Relaxed surfaces of CoGeMg (P4/nmm)

Miller indices refer to the conventional cell with roughly a = 3.9 Å, c = 6.1 Å. A slab's termination, or an adsorbate's site, needn't be the most stable one. Unless it was free, the lattice is the bulk crystal's, which may come from another functional.

A (001) slab (4 Co, 4 Ge and 4 Mg atoms), relaxed in RPBE:
12
Lattice="3.9256 0 0 0 3.9256 0 0 0 24.5606" pbc="T T F"
Mg 2.944 2.944 7.29
Ge 0.981 0.981 7.733
Co 2.944 0.981 9.177
Co 0.981 2.944 9.177
Ge 2.944 2.944 10.573
Mg 0.981 0.981 11.161
Mg 2.944 2.944 13.399
Ge 0.981 0.981 13.988
Co 2.944 0.981 15.383
Co 0.981 2.944 15.383
Ge 2.944 2.944 16.827
Mg 0.981 0.981 17.271

A (001) slab with C added as an adsorbate (1 C, 8 Co, 8 Ge and 8 Mg atoms), relaxed in RPBE with the first 16 atoms held:
25
Lattice="3.9256 3.9256 0 -3.9256 3.9256 0 0 0 24.5606" pbc="T T F"
Mg -0.981 2.944 6.04
Mg 2.944 2.944 6.04
Ge 0.981 0.981 6.483
Ge 0.981 4.907 6.483
Co -0.981 0.981 7.927
Co -2.944 2.944 7.927
Co 0.981 2.944 7.927
Co -0.981 4.907 7.927
Ge -0.981 2.944 9.323
Ge 2.944 2.944 9.323
Mg 0.981 0.981 9.911
Mg 0.981 4.907 9.911
Mg -0.981 2.944 12.149
Mg 2.944 2.944 12.149
Ge 0.981 0.981 12.738
Ge 0.981 4.907 12.738
Co -0.981 0.981 14.043
Co -2.944 2.944 14.12
Co 0.981 2.944 14.12
Co -0.981 4.907 14.194
Ge -0.981 2.82 15.518
Ge 2.944 3.068 15.518
Mg -2.816 4.907 16.103
Mg 0.853 4.907 16.103
C -0.981 0.981 16.51

A (001) slab with CH3 added as an adsorbate (1 C, 8 Co, 8 Ge, 3 H and 8 Mg atoms), relaxed in RPBE with the first 16 atoms held:
28
Lattice="3.9256 3.9256 0 -3.9256 3.9256 0 0 0 24.5606" pbc="T T F"
Mg -0.981 2.944 6.04
Mg 2.944 2.944 6.04
Ge 0.981 0.981 6.483
Ge 0.981 4.907 6.483
Co -0.981 0.981 7.927
Co -2.944 2.944 7.927
Co 0.981 2.944 7.927
Co -0.981 4.907 7.927
Ge -0.981 2.944 9.323
Ge 2.944 2.944 9.323
Mg 0.981 0.981 9.911
Mg 0.981 4.907 9.911
Mg -0.981 2.944 12.149
Mg 2.944 2.944 12.149
Ge 0.981 0.981 12.738
Ge 0.981 4.907 12.738
Co -0.967 0.982 14.13
Co 0.982 2.93 14.129
Co -2.945 2.958 14.13
Co -0.995 4.908 14.129
Ge -0.981 2.946 15.487
Ge 2.944 2.946 15.49
Mg 0.982 4.907 15.986
Mg -2.943 4.906 16.363
C 0.962 0.965 18.516
H 0.103 1.531 18.91
H -3.031 3.865 18.912
H -2.049 5.347 18.928

A (001) slab with CH3 added as an adsorbate (1 C, 8 Co, 8 Ge, 3 H and 8 Mg atoms), relaxed in RPBE with the first 16 atoms held:
28
Lattice="3.9256 3.9256 0 -3.9256 3.9256 0 0 0 24.5606" pbc="T T F"
Mg -0.981 2.944 6.04
Mg 2.944 2.944 6.04
Ge 0.981 0.981 6.483
Ge 0.981 4.907 6.483
Co -0.981 0.981 7.927
Co -2.944 2.944 7.927
Co 0.981 2.944 7.927
Co -0.981 4.907 7.927
Ge -0.981 2.944 9.323
Ge 2.944 2.944 9.323
Mg 0.981 0.981 9.911
Mg 0.981 4.907 9.911
Mg -0.981 2.944 12.149
Mg 2.944 2.944 12.149
Ge 0.981 0.981 12.738
Ge 0.981 4.907 12.738
Co 0.996 2.944 14.164
Co -0.982 4.922 14.164
Co 2.944 4.892 14.164
Co 0.966 6.87 14.164
Ge -0.983 2.945 15.611
Ge 2.942 2.944 15.577
Mg 0.98 0.984 15.903
Mg 0.983 4.904 15.902
C 2.908 2.95 17.717
H 2.278 3.757 18.125
H -1.399 5.923 18.12
H -0.003 7.015 18.127
